Relaxed structures from a DFT study of these cases:
- a single Cu adatom on bare tetragonal W2N(001), of the β-Mo2N type
- a 2-atom Cu cluster on bare tetragonal W2N(001), of the β-Mo2N type
- a 3-atom Cu cluster on bare tetragonal W2N(001), of the β-Mo2N type
- a 4-atom Cu cluster on bare tetragonal W2N(001), of the β-Mo2N type
- a 5-atom Cu cluster on bare tetragonal W2N(001), of the β-Mo2N type
- a 6-atom Cu cluster on bare tetragonal W2N(001), of the β-Mo2N type

They can include metastable forms and reference structures, such as a clean host or a free molecule. Learned potentials proposed many of the starting structures, and made any amorphous part.

A clean slab (32 N and 64 W atoms), relaxed in r2SCAN+rVV10 with the first 48 atoms held:
96
Lattice="12.1025 0 0 0 12.1025 0 0 0 24.8" pbc="T T F"
W 3.026 0 2
W 9.077 0 2
W 0 3.026 2
W 6.051 3.026 2
W 3.026 6.051 2
W 9.077 6.051 2
W 0 9.077 2
W 6.051 9.077 2
N 4.538 1.513 2.143
N 10.59 1.513 2.143
N 1.513 4.538 2.143
N 7.564 4.538 2.143
N 4.538 7.564 2.143
N 10.59 7.564 2.143
N 1.513 10.59 2.143
N 7.564 10.59 2.143
W 0 0 2.286
W 6.051 0 2.286
W 3.026 3.026 2.286
W 9.077 3.026 2.286
W 0 6.051 2.286
W 6.051 6.051 2.286
W 3.026 9.077 2.286
W 9.077 9.077 2.286
W 1.513 1.513 3.96
W 7.564 1.513 3.96
W 4.538 4.538 3.96
W 10.59 4.538 3.96
W 1.513 7.564 3.96
W 7.564 7.564 3.96
W 4.538 10.59 3.96
W 10.59 10.59 3.96
N 3.026 0 4.103
N 9.077 0 4.103
N 0 3.026 4.103
N 6.051 3.026 4.103
N 3.026 6.051 4.103
N 9.077 6.051 4.103
N 0 9.077 4.103
N 6.051 9.077 4.103
W 4.538 1.513 4.246
W 10.59 1.513 4.246
W 1.513 4.538 4.246
W 7.564 4.538 4.246
W 4.538 7.564 4.246
W 10.59 7.564 4.246
W 1.513 10.59 4.246
W 7.564 10.59 4.246
W 0 0 6.14
W 6.051 0 6.14
N 1.513 1.513 6.076
N 7.564 1.513 6.076
W 3.026 3.026 6.14
W 9.077 3.026 6.14
N 4.538 4.538 6.076
N 10.59 4.538 6.076
W 0 6.051 6.14
W 6.051 6.051 6.14
N 1.513 7.564 6.076
N 7.564 7.564 6.076
W 3.026 9.077 6.14
W 9.077 9.077 6.14
N 4.538 10.59 6.076
N 10.59 10.59 6.076
W 3.026 0 6.344
W 9.077 0 6.344
W 0 3.026 6.344
W 6.051 3.026 6.344
W 3.026 6.051 6.344
W 9.077 6.051 6.344
W 0 9.077 6.344
W 6.051 9.077 6.344
W 4.538 1.513 7.976
W 10.59 1.513 7.976
W 1.513 4.538 7.976
W 7.564 4.538 7.976
W 4.538 7.564 7.976
W 10.59 7.564 7.976
W 1.513 10.59 7.976
W 7.564 10.59 7.976
W 1.513 1.513 8.085
W 7.564 1.513 8.085
W 4.538 4.538 8.085
W 10.59 4.538 8.085
W 1.513 7.564 8.085
W 7.564 7.564 8.085
W 4.538 10.59 8.085
W 10.59 10.59 8.085
N 0 0 8.35
N 6.051 0 8.35
N 3.026 3.026 8.35
N 9.077 3.026 8.35
N 0 6.051 8.35
N 6.051 6.051 8.35
N 3.026 9.077 8.35
N 9.077 9.077 8.35

A clean slab (32 N and 64 W atoms), relaxed in PBEsol with the first 48 atoms held:
96
Lattice="12.1025 0 0 0 12.1025 0 0 0 24.8" pbc="T T F"
W 3.026 0 2
W 9.077 0 2
W 0 3.026 2
W 6.051 3.026 2
W 3.026 6.051 2
W 9.077 6.051 2
W 0 9.077 2
W 6.051 9.077 2
N 4.538 1.513 2.143
N 10.59 1.513 2.143
N 1.513 4.538 2.143
N 7.564 4.538 2.143
N 4.538 7.564 2.143
N 10.59 7.564 2.143
N 1.513 10.59 2.143
N 7.564 10.59 2.143
W 0 0 2.286
W 6.051 0 2.286
W 3.026 3.026 2.286
W 9.077 3.026 2.286
W 0 6.051 2.286
W 6.051 6.051 2.286
W 3.026 9.077 2.286
W 9.077 9.077 2.286
W 1.513 1.513 3.96
W 7.564 1.513 3.96
W 4.538 4.538 3.96
W 10.59 4.538 3.96
W 1.513 7.564 3.96
W 7.564 7.564 3.96
W 4.538 10.59 3.96
W 10.59 10.59 3.96
N 3.026 0 4.103
N 9.077 0 4.103
N 0 3.026 4.103
N 6.051 3.026 4.103
N 3.026 6.051 4.103
N 9.077 6.051 4.103
N 0 9.077 4.103
N 6.051 9.077 4.103
W 4.538 1.513 4.246
W 10.59 1.513 4.246
W 1.513 4.538 4.246
W 7.564 4.538 4.246
W 4.538 7.564 4.246
W 10.59 7.564 4.246
W 1.513 10.59 4.246
W 7.564 10.59 4.246
W 0 0 6.136
W 6.051 0 6.136
N 1.513 1.513 6.071
N 7.564 1.513 6.071
W 3.026 3.026 6.136
W 9.077 3.026 6.136
N 4.538 4.538 6.071
N 10.59 4.538 6.071
W 0 6.051 6.136
W 6.051 6.051 6.136
N 1.513 7.564 6.071
N 7.564 7.564 6.071
W 3.026 9.077 6.136
W 9.077 9.077 6.136
N 4.538 10.59 6.071
N 10.59 10.59 6.071
W 3.026 0 6.327
W 9.077 0 6.327
W 0 3.026 6.327
W 6.051 3.026 6.327
W 3.026 6.051 6.327
W 9.077 6.051 6.327
W 0 9.077 6.327
W 6.051 9.077 6.327
W 4.538 1.513 7.973
W 10.59 1.513 7.973
W 1.513 4.538 7.973
W 7.564 4.538 7.973
W 4.538 7.564 7.973
W 10.59 7.564 7.973
W 1.513 10.59 7.973
W 7.564 10.59 7.973
W 1.513 1.513 8.072
W 7.564 1.513 8.072
W 4.538 4.538 8.072
W 10.59 4.538 8.072
W 1.513 7.564 8.072
W 7.564 7.564 8.072
W 4.538 10.59 8.072
W 10.59 10.59 8.072
N 0 0 8.329
N 6.051 0 8.329
N 3.026 3.026 8.329
N 9.077 3.026 8.329
N 0 6.051 8.329
N 6.051 6.051 8.329
N 3.026 9.077 8.329
N 9.077 9.077 8.329

A slab (1 Cu, 32 N and 64 W atoms), relaxed in PBEsol with the first 48 atoms held:
97
Lattice="12.1025 0 0 0 12.1025 0 0 0 24.8" pbc="T T F"
W 3.026 0 2
W 9.077 0 2
W 0 3.026 2
W 6.051 3.026 2
W 3.026 6.051 2
W 9.077 6.051 2
W 0 9.077 2
W 6.051 9.077 2
N 4.538 1.513 2.143
N 10.59 1.513 2.143
N 1.513 4.538 2.143
N 7.564 4.538 2.143
N 4.538 7.564 2.143
N 10.59 7.564 2.143
N 1.513 10.59 2.143
N 7.564 10.59 2.143
W 0 0 2.286
W 6.051 0 2.286
W 3.026 3.026 2.286
W 9.077 3.026 2.286
W 0 6.051 2.286
W 6.051 6.051 2.286
W 3.026 9.077 2.286
W 9.077 9.077 2.286
W 1.513 1.513 3.96
W 7.564 1.513 3.96
W 4.538 4.538 3.96
W 10.59 4.538 3.96
W 1.513 7.564 3.96
W 7.564 7.564 3.96
W 4.538 10.59 3.96
W 10.59 10.59 3.96
N 3.026 0 4.103
N 9.077 0 4.103
N 0 3.026 4.103
N 6.051 3.026 4.103
N 3.026 6.051 4.103
N 9.077 6.051 4.103
N 0 9.077 4.103
N 6.051 9.077 4.103
W 4.538 1.513 4.246
W 10.59 1.513 4.246
W 1.513 4.538 4.246
W 7.564 4.538 4.246
W 4.538 7.564 4.246
W 10.59 7.564 4.246
W 1.513 10.59 4.246
W 7.564 10.59 4.246
W 6.05 0.004 6.133
N 1.518 1.507 6.07
N 7.565 1.513 6.067
W 3.029 3.025 6.133
W 9.084 3.028 6.123
N 4.539 4.539 6.067
N 10.59 4.538 6.074
W 12.1 6.044 6.123
W 6.054 6.058 6.123
N 1.512 7.563 6.067
N 7.564 7.565 6.074
W 3.022 9.078 6.133
W 9.07 9.074 6.123
N 4.533 10.595 6.07
N 10.589 10.589 6.067
W 0.001 12.099 6.133
W 3.026 0 6.326
W 9.077 0 6.323
W 0.008 3.018 6.318
W 6.045 3.02 6.32
W 3.026 6.051 6.323
W 9.077 6.051 6.33
W 0.006 9.083 6.32
W 6.043 9.085 6.318
W 4.54 1.515 7.973
W 10.595 1.51 7.969
W 1.516 4.533 7.969
W 7.572 4.547 8.01
W 4.536 7.569 7.969
W 10.582 7.556 8.01
W 1.511 10.588 7.973
W 7.559 10.593 7.969
W 1.506 1.52 8.069
W 7.552 1.509 8.065
W 4.535 4.526 8.065
W 10.593 4.535 8.095
W 1.517 7.576 8.065
W 7.561 7.568 8.095
W 4.546 10.583 8.069
W 10.602 10.594 8.064
N 6.042 0.003 8.335
N 3.029 3.017 8.335
N 9.084 2.991 8.284
N 0.035 6.045 8.284
N 6.016 6.058 8.284
N 3.022 9.086 8.334
N 9.07 9.112 8.284
N 0.009 12.099 8.335
Cu 9.077 6.051 9.54

A slab (1 Cu, 32 N and 64 W atoms, net moment 0.7 μB), relaxed in r2SCAN+rVV10 with the first 48 atoms held:
97
Lattice="12.1025 0 0 0 12.1025 0 0 0 24.8" pbc="T T F"
W 3.026 0 2
W 9.077 0 2
W 0 3.026 2
W 6.051 3.026 2
W 3.026 6.051 2
W 9.077 6.051 2
W 0 9.077 2
W 6.051 9.077 2
N 4.538 1.513 2.143
N 10.59 1.513 2.143
N 1.513 4.538 2.143
N 7.564 4.538 2.143
N 4.538 7.564 2.143
N 10.59 7.564 2.143
N 1.513 10.59 2.143
N 7.564 10.59 2.143
W 0 0 2.286
W 6.051 0 2.286
W 3.026 3.026 2.286
W 9.077 3.026 2.286
W 0 6.051 2.286
W 6.051 6.051 2.286
W 3.026 9.077 2.286
W 9.077 9.077 2.286
W 1.513 1.513 3.96
W 7.564 1.513 3.96
W 4.538 4.538 3.96
W 10.59 4.538 3.96
W 1.513 7.564 3.96
W 7.564 7.564 3.96
W 4.538 10.59 3.96
W 10.59 10.59 3.96
N 3.026 0 4.103
N 9.077 0 4.103
N 0 3.026 4.103
N 6.051 3.026 4.103
N 3.026 6.051 4.103
N 9.077 6.051 4.103
N 0 9.077 4.103
N 6.051 9.077 4.103
W 4.538 1.513 4.246
W 10.59 1.513 4.246
W 1.513 4.538 4.246
W 7.564 4.538 4.246
W 4.538 7.564 4.246
W 10.59 7.564 4.246
W 1.513 10.59 4.246
W 7.564 10.59 4.246
W 6.049 0.006 6.139
N 1.52 1.506 6.075
N 7.566 1.514 6.07
W 3.032 3.024 6.139
W 9.083 3.03 6.121
N 4.54 4.54 6.07
N 10.59 4.539 6.078
W 12.098 6.045 6.121
W 6.056 6.057 6.121
N 1.511 7.563 6.07
N 7.564 7.564 6.078
W 3.019 9.079 6.139
W 9.071 9.072 6.12
N 4.532 10.597 6.075
N 10.588 10.588 6.07
W 0.002 12.096 6.139
W 3.026 0 6.345
W 9.077 0 6.339
W 0.01 3.016 6.332
W 6.045 3.019 6.336
W 3.026 6.051 6.339
W 0.007 9.084 6.336
W 6.041 9.087 6.332
W 9.077 6.051 6.351
W 4.541 1.515 7.977
W 10.596 1.514 7.97
W 1.512 4.532 7.97
W 7.575 4.55 8.024
W 4.54 7.57 7.97
W 10.578 7.553 8.023
W 1.51 10.587 7.977
W 7.558 10.589 7.97
W 1.503 1.523 8.083
W 7.551 1.505 8.076
W 4.531 4.525 8.076
W 10.595 4.533 8.107
W 1.52 7.577 8.076
W 7.559 7.569 8.107
W 4.548 10.58 8.083
W 10.603 10.598 8.076
N 9.084 2.986 8.294
N 0.039 6.044 8.294
N 6.012 6.059 8.294
N 9.07 9.116 8.294
N 6.041 0.002 8.36
N 3.028 3.016 8.36
N 3.023 9.087 8.36
N 0.01 12.1 8.36
Cu 9.077 6.051 9.556

A clean slab (32 N and 64 W atoms), relaxed in RPBE with the first 48 atoms held:
96
Lattice="12.1025 0 0 0 12.1025 0 0 0 24.8" pbc="T T F"
W 3.026 0 2
W 9.077 0 2
W 0 3.026 2
W 6.051 3.026 2
W 3.026 6.051 2
W 9.077 6.051 2
W 0 9.077 2
W 6.051 9.077 2
N 4.538 1.513 2.143
N 10.59 1.513 2.143
N 1.513 4.538 2.143
N 7.564 4.538 2.143
N 4.538 7.564 2.143
N 10.59 7.564 2.143
N 1.513 10.59 2.143
N 7.564 10.59 2.143
W 0 0 2.286
W 6.051 0 2.286
W 3.026 3.026 2.286
W 9.077 3.026 2.286
W 0 6.051 2.286
W 6.051 6.051 2.286
W 3.026 9.077 2.286
W 9.077 9.077 2.286
W 1.513 1.513 3.96
W 7.564 1.513 3.96
W 4.538 4.538 3.96
W 10.59 4.538 3.96
W 1.513 7.564 3.96
W 7.564 7.564 3.96
W 4.538 10.59 3.96
W 10.59 10.59 3.96
N 3.026 0 4.103
N 9.077 0 4.103
N 0 3.026 4.103
N 6.051 3.026 4.103
N 3.026 6.051 4.103
N 9.077 6.051 4.103
N 0 9.077 4.103
N 6.051 9.077 4.103
W 4.538 1.513 4.246
W 10.59 1.513 4.246
W 1.513 4.538 4.246
W 7.564 4.538 4.246
W 4.538 7.564 4.246
W 10.59 7.564 4.246
W 1.513 10.59 4.246
W 7.564 10.59 4.246
N 1.513 1.513 6.138
N 7.564 1.513 6.138
N 4.538 4.538 6.138
N 10.59 4.538 6.138
N 1.513 7.564 6.138
N 7.564 7.564 6.138
N 4.538 10.59 6.138
N 10.59 10.59 6.138
W 0 0 6.217
W 6.051 0 6.217
W 3.026 3.026 6.217
W 9.077 3.026 6.217
W 0 6.051 6.217
W 6.051 6.051 6.217
W 3.026 9.077 6.217
W 9.077 9.077 6.217
W 3.026 0 6.416
W 9.077 0 6.416
W 0 3.026 6.416
W 6.051 3.026 6.416
W 3.026 6.051 6.416
W 9.077 6.051 6.416
W 0 9.077 6.416
W 6.051 9.077 6.416
W 4.538 1.513 8.091
W 10.59 1.513 8.091
W 1.513 4.538 8.091
W 7.564 4.538 8.091
W 4.538 7.564 8.091
W 10.59 7.564 8.091
W 1.513 10.59 8.091
W 7.564 10.59 8.091
W 1.513 1.513 8.181
W 7.564 1.513 8.181
W 4.538 4.538 8.181
W 10.59 4.538 8.181
W 1.513 7.564 8.181
W 7.564 7.564 8.181
W 4.538 10.59 8.181
W 10.59 10.59 8.181
N 0 0 8.486
N 6.051 0 8.486
N 3.026 3.026 8.486
N 9.077 3.026 8.486
N 0 6.051 8.486
N 6.051 6.051 8.486
N 3.026 9.077 8.486
N 9.077 9.077 8.486

A slab (1 Cu, 32 N and 64 W atoms), relaxed in RPBE with the first 48 atoms held:
97
Lattice="12.1025 0 0 0 12.1025 0 0 0 24.8" pbc="T T F"
W 3.026 0 2
W 9.077 0 2
W 0 3.026 2
W 6.051 3.026 2
W 3.026 6.051 2
W 9.077 6.051 2
W 0 9.077 2
W 6.051 9.077 2
N 4.538 1.513 2.143
N 10.59 1.513 2.143
N 1.513 4.538 2.143
N 7.564 4.538 2.143
N 4.538 7.564 2.143
N 10.59 7.564 2.143
N 1.513 10.59 2.143
N 7.564 10.59 2.143
W 0 0 2.286
W 6.051 0 2.286
W 3.026 3.026 2.286
W 9.077 3.026 2.286
W 0 6.051 2.286
W 6.051 6.051 2.286
W 3.026 9.077 2.286
W 9.077 9.077 2.286
W 1.513 1.513 3.96
W 7.564 1.513 3.96
W 4.538 4.538 3.96
W 10.59 4.538 3.96
W 1.513 7.564 3.96
W 7.564 7.564 3.96
W 4.538 10.59 3.96
W 10.59 10.59 3.96
N 3.026 0 4.103
N 9.077 0 4.103
N 0 3.026 4.103
N 6.051 3.026 4.103
N 3.026 6.051 4.103
N 9.077 6.051 4.103
N 0 9.077 4.103
N 6.051 9.077 4.103
W 4.538 1.513 4.246
W 10.59 1.513 4.246
W 1.513 4.538 4.246
W 7.564 4.538 4.246
W 4.538 7.564 4.246
W 10.59 7.564 4.246
W 1.513 10.59 4.246
W 7.564 10.59 4.246
N 1.517 1.509 6.136
N 7.566 1.514 6.132
N 4.539 4.54 6.132
N 10.59 4.538 6.14
N 1.512 7.563 6.132
N 7.564 7.564 6.14
N 4.535 10.594 6.136
N 10.588 10.589 6.132
W 6.051 0.003 6.214
W 3.028 3.026 6.214
W 9.084 3.03 6.206
W 12.099 6.044 6.206
W 6.055 6.058 6.206
W 3.023 9.077 6.214
W 9.07 9.073 6.206
W 0 12.1 6.214
W 3.026 0 6.412
W 9.077 0 6.41
W 0.006 3.019 6.408
W 6.048 3.022 6.407
W 3.026 6.051 6.411
W 9.077 6.051 6.417
W 0.004 9.08 6.407
W 6.045 9.083 6.407
W 4.541 1.515 8.088
W 10.595 1.508 8.086
W 1.517 4.533 8.086
W 7.579 4.553 8.127
W 10.575 7.55 8.128
W 4.534 7.569 8.086
W 1.51 10.587 8.088
W 7.559 10.594 8.085
W 1.507 1.518 8.178
W 7.549 1.506 8.171
W 4.532 4.523 8.171
W 10.582 4.546 8.206
W 1.52 7.58 8.171
W 7.572 7.556 8.206
W 4.544 10.584 8.177
W 10.605 10.597 8.171
N 9.082 2.988 8.43
N 0.037 6.046 8.43
N 6.014 6.056 8.43
N 9.072 9.114 8.43
N 6.04 0.003 8.494
N 3.028 3.015 8.494
N 3.023 9.088 8.493
N 0.011 12.1 8.494
Cu 9.077 6.051 9.833

A slab (2 Cu, 32 N and 64 W atoms), relaxed in PBEsol with the first 48 atoms held:
98
Lattice="12.1025 0 0 0 12.1025 0 0 0 24.8" pbc="T T F"
W 3.026 0 2
W 9.077 0 2
W 0 3.026 2
W 6.051 3.026 2
W 3.026 6.051 2
W 9.077 6.051 2
W 0 9.077 2
W 6.051 9.077 2
N 4.538 1.513 2.143
N 10.59 1.513 2.143
N 1.513 4.538 2.143
N 7.564 4.538 2.143
N 4.538 7.564 2.143
N 10.59 7.564 2.143
N 1.513 10.59 2.143
N 7.564 10.59 2.143
W 0 0 2.286
W 6.051 0 2.286
W 3.026 3.026 2.286
W 9.077 3.026 2.286
W 0 6.051 2.286
W 6.051 6.051 2.286
W 3.026 9.077 2.286
W 9.077 9.077 2.286
W 1.513 1.513 3.96
W 7.564 1.513 3.96
W 4.538 4.538 3.96
W 10.59 4.538 3.96
W 1.513 7.564 3.96
W 7.564 7.564 3.96
W 4.538 10.59 3.96
W 10.59 10.59 3.96
N 3.026 0 4.103
N 9.077 0 4.103
N 0 3.026 4.103
N 6.051 3.026 4.103
N 3.026 6.051 4.103
N 9.077 6.051 4.103
N 0 9.077 4.103
N 6.051 9.077 4.103
W 4.538 1.513 4.246
W 10.59 1.513 4.246
W 1.513 4.538 4.246
W 7.564 4.538 4.246
W 4.538 7.564 4.246
W 10.59 7.564 4.246
W 1.513 10.59 4.246
W 7.564 10.59 4.246
W 9.079 9.083 6.03
W 6.05 0.008 6.14
N 1.513 1.506 6.072
N 7.567 1.517 6.064
W 3.027 3.021 6.13
W 9.086 3.026 6.117
N 4.538 4.542 6.071
N 10.588 4.54 6.077
W 0.004 6.03 6.132
W 6.056 6.056 6.14
N 1.512 7.566 6.067
N 7.57 7.572 6.078
W 3.024 9.078 6.135
N 4.536 10.597 6.069
N 10.588 10.59 6.068
W 12.097 12.091 6.151
W 3.029 0.003 6.326
W 9.081 0.006 6.324
W 0.011 3.021 6.318
W 6.034 3.006 6.318
W 3.016 6.047 6.324
W 9.05 6.039 6.328
W 0.015 9.096 6.314
W 6.036 9.076 6.319
W 4.531 1.524 7.983
W 10.585 1.526 7.975
W 1.521 4.525 7.977
W 7.594 4.528 8.021
W 4.518 7.578 7.974
W 10.583 7.591 8.008
W 1.529 10.58 7.977
W 7.573 10.58 7.976
W 1.502 1.517 8.07
W 7.536 1.48 8.064
W 4.538 4.529 8.066
W 10.586 4.565 8.098
W 7.462 7.498 8.118
W 1.484 7.565 8.062
N 9.072 9.135 8.096
W 4.553 10.59 8.067
W 10.647 10.643 8.08
N 6.028 0.002 8.342
N 3.025 3.017 8.338
N 9.079 2.982 8.273
N 0.036 6.034 8.308
N 5.986 6.024 8.338
N 3.019 9.077 8.331
N 0.031 0.017 8.364
Cu 9.079 6.077 9.571
Cu 9.003 8.424 10.011

A slab (2 Cu, 32 N and 64 W atoms), relaxed in PBEsol with the first 48 atoms held:
98
Lattice="12.1025 0 0 0 12.1025 0 0 0 24.8" pbc="T T F"
W 3.026 0 2
W 9.077 0 2
W 0 3.026 2
W 6.051 3.026 2
W 3.026 6.051 2
W 9.077 6.051 2
W 0 9.077 2
W 6.051 9.077 2
N 4.538 1.513 2.143
N 10.59 1.513 2.143
N 1.513 4.538 2.143
N 7.564 4.538 2.143
N 4.538 7.564 2.143
N 10.59 7.564 2.143
N 1.513 10.59 2.143
N 7.564 10.59 2.143
W 0 0 2.286
W 6.051 0 2.286
W 3.026 3.026 2.286
W 9.077 3.026 2.286
W 0 6.051 2.286
W 6.051 6.051 2.286
W 3.026 9.077 2.286
W 9.077 9.077 2.286
W 1.513 1.513 3.96
W 7.564 1.513 3.96
W 4.538 4.538 3.96
W 10.59 4.538 3.96
W 1.513 7.564 3.96
W 7.564 7.564 3.96
W 4.538 10.59 3.96
W 10.59 10.59 3.96
N 3.026 0 4.103
N 9.077 0 4.103
N 0 3.026 4.103
N 6.051 3.026 4.103
N 3.026 6.051 4.103
N 9.077 6.051 4.103
N 0 9.077 4.103
N 6.051 9.077 4.103
W 4.538 1.513 4.246
W 10.59 1.513 4.246
W 1.513 4.538 4.246
W 7.564 4.538 4.246
W 4.538 7.564 4.246
W 10.59 7.564 4.246
W 1.513 10.59 4.246
W 7.564 10.59 4.246
W 0.004 0.001 6.032
W 6.051 0.01 6.117
N 1.512 1.511 6.069
N 7.566 1.512 6.077
W 3.014 3.019 6.15
W 9.06 3.027 6.126
N 4.531 4.539 6.072
N 10.592 4.539 6.066
W 0.001 6.051 6.135
W 6.047 6.053 6.126
N 1.521 7.561 6.07
N 7.568 7.563 6.07
W 3.03 9.078 6.134
W 9.084 9.083 6.137
N 4.542 10.593 6.064
N 10.597 10.595 6.077
W 3.029 0.002 6.324
W 0.015 3.037 6.315
W 6.044 3.036 6.318
W 9.075 6.045 6.324
W 3.027 6.051 6.326
W 0.001 9.062 6.319
W 6.036 9.062 6.318
W 9.065 12.078 6.33
W 4.549 1.515 7.97
W 10.614 1.513 8.007
W 7.554 4.544 7.971
W 1.506 4.551 7.972
W 10.603 7.548 7.97
W 4.55 7.56 7.976
W 1.511 10.593 7.972
W 7.561 10.618 8.015
W 7.576 1.501 8.097
W 1.559 1.566 8.083
W 4.545 4.528 8.069
W 10.593 4.518 8.061
W 1.512 7.572 8.067
W 7.555 7.564 8.065
W 10.531 10.498 8.117
W 4.514 10.567 8.063
N 0.06 12.088 8.098
N 6.007 0.002 8.277
N 9.058 3.061 8.298
N 0.001 6.044 8.334
N 6.044 6.052 8.335
N 9.054 9.015 8.334
N 3.032 9.052 8.336
N 3.039 3.055 8.364
Cu 9.098 0.003 9.566
Cu 11.441 12.1 10.01

A slab (2 Cu, 32 N and 64 W atoms), relaxed in PBEsol with the first 48 atoms held:
98
Lattice="12.1025 0 0 0 12.1025 0 0 0 24.8" pbc="T T F"
W 3.026 0 2
W 9.077 0 2
W 0 3.026 2
W 6.051 3.026 2
W 3.026 6.051 2
W 9.077 6.051 2
W 0 9.077 2
W 6.051 9.077 2
N 4.538 1.513 2.143
N 10.59 1.513 2.143
N 1.513 4.538 2.143
N 7.564 4.538 2.143
N 4.538 7.564 2.143
N 10.59 7.564 2.143
N 1.513 10.59 2.143
N 7.564 10.59 2.143
W 0 0 2.286
W 6.051 0 2.286
W 3.026 3.026 2.286
W 9.077 3.026 2.286
W 0 6.051 2.286
W 6.051 6.051 2.286
W 3.026 9.077 2.286
W 9.077 9.077 2.286
W 1.513 1.513 3.96
W 7.564 1.513 3.96
W 4.538 4.538 3.96
W 10.59 4.538 3.96
W 1.513 7.564 3.96
W 7.564 7.564 3.96
W 4.538 10.59 3.96
W 10.59 10.59 3.96
N 3.026 0 4.103
N 9.077 0 4.103
N 0 3.026 4.103
N 6.051 3.026 4.103
N 3.026 6.051 4.103
N 9.077 6.051 4.103
N 0 9.077 4.103
N 6.051 9.077 4.103
W 4.538 1.513 4.246
W 10.59 1.513 4.246
W 1.513 4.538 4.246
W 7.564 4.538 4.246
W 4.538 7.564 4.246
W 10.59 7.564 4.246
W 1.513 10.59 4.246
W 7.564 10.59 4.246
N 7.56 7.567 6.032
N 1.516 1.51 6.073
N 7.565 1.515 6.068
W 3.033 3.027 6.137
W 9.088 3.032 6.129
N 4.54 4.544 6.067
N 10.588 4.541 6.083
W 12.096 6.04 6.128
W 6.064 6.062 6.096
N 1.51 7.563 6.069
W 3.029 9.068 6.14
W 9.066 9.063 6.099
N 4.535 10.593 6.073
N 10.584 10.588 6.067
W -0.001 12.096 6.137
W 6.06 12.1 6.14
W 3.026 0 6.325
W 0.007 3.018 6.322
W 6.044 3.017 6.319
W 3.029 6.058 6.327
W 9.068 6.061 6.329
W 0.009 9.085 6.319
W 6.046 9.082 6.327
W 9.07 12.1 6.327
W 4.541 1.506 7.971
W 10.592 1.517 7.967
W 1.508 4.536 7.967
W 7.56 4.543 8.004
W 4.548 7.556 7.982
W 10.587 7.567 8.005
W 1.518 10.588 7.971
W 7.572 10.582 7.981
W 1.504 1.522 8.07
W 7.545 1.511 8.067
W 4.505 4.497 8.063
W 10.562 4.565 8.105
W 1.516 7.584 8.067
W 7.55 7.583 8.129
W 4.537 10.591 8.068
W 10.63 10.622 8.063
N 6.013 6.028 8.229
N 9.101 9.116 8.234
N 0.02 0.008 8.348
N 3.017 3.006 8.349
N 9.082 2.99 8.294
N 0.036 6.047 8.293
N 3.029 9.083 8.338
N 6.045 12.099 8.338
Cu 9.036 6.092 9.596
Cu 7.444 7.667 10.538

A slab (2 Cu, 32 N and 64 W atoms, net moment 0.1 μB), relaxed in r2SCAN+rVV10 with the first 48 atoms held:
98
Lattice="12.1025 0 0 0 12.1025 0 0 0 24.8" pbc="T T F"
W 3.026 0 2
W 9.077 0 2
W 0 3.026 2
W 6.051 3.026 2
W 3.026 6.051 2
W 9.077 6.051 2
W 0 9.077 2
W 6.051 9.077 2
N 4.538 1.513 2.143
N 10.59 1.513 2.143
N 1.513 4.538 2.143
N 7.564 4.538 2.143
N 4.538 7.564 2.143
N 10.59 7.564 2.143
N 1.513 10.59 2.143
N 7.564 10.59 2.143
W 0 0 2.286
W 6.051 0 2.286
W 3.026 3.026 2.286
W 9.077 3.026 2.286
W 0 6.051 2.286
W 6.051 6.051 2.286
W 3.026 9.077 2.286
W 9.077 9.077 2.286
W 1.513 1.513 3.96
W 7.564 1.513 3.96
W 4.538 4.538 3.96
W 10.59 4.538 3.96
W 1.513 7.564 3.96
W 7.564 7.564 3.96
W 4.538 10.59 3.96
W 10.59 10.59 3.96
N 3.026 0 4.103
N 9.077 0 4.103
N 0 3.026 4.103
N 6.051 3.026 4.103
N 3.026 6.051 4.103
N 9.077 6.051 4.103
N 0 9.077 4.103
N 6.051 9.077 4.103
W 4.538 1.513 4.246
W 10.59 1.513 4.246
W 1.513 4.538 4.246
W 7.564 4.538 4.246
W 4.538 7.564 4.246
W 10.59 7.564 4.246
W 1.513 10.59 4.246
W 7.564 10.59 4.246
W 0.005 0.005 5.993
W 6.057 0.008 6.1
N 1.509 1.51 6.075
N 7.569 1.513 6.083
W 9.057 3.027 6.136
N 4.53 4.54 6.077
N 10.593 4.542 6.072
W 0 6.05 6.136
W 6.043 6.054 6.124
N 1.524 7.564 6.074
N 7.57 7.566 6.076
W 3.031 9.082 6.143
W 9.08 9.085 6.144
N 4.549 10.598 6.068
N 10.607 10.603 6.091
W 3.01 3.019 6.158
W 3.03 0.003 6.338
W 0.019 3.041 6.332
W 6.044 3.039 6.334
W 9.072 6.04 6.341
W 3.029 6.056 6.343
W -0.001 9.061 6.337
W 6.03 9.057 6.337
W 9.062 12.071 6.354
W 4.561 1.501 7.969
W 10.635 1.494 8.014
W 1.498 4.56 7.973
W 7.545 4.554 7.973
W 10.611 7.539 7.97
W 4.555 7.552 7.981
W 1.491 10.614 7.977
W 7.546 10.636 8.028
N 0.048 0.003 8.057
W 7.603 1.516 8.112
W 1.582 1.579 8.095
W 4.539 4.518 8.082
W 10.585 4.494 8.075
W 1.515 7.579 8.079
W 7.556 7.564 8.078
W 4.481 10.543 8.075
W 10.504 10.453 8.139
N 9.052 3.066 8.332
N 6 12.1 8.263
N 3.047 3.061 8.398
N 12.097 6.04 8.351
N 6.038 6.05 8.355
N 3.016 9.043 8.368
N 9.035 8.996 8.371
Cu 9.113 0.003 9.581
Cu 11.456 11.95 10.016
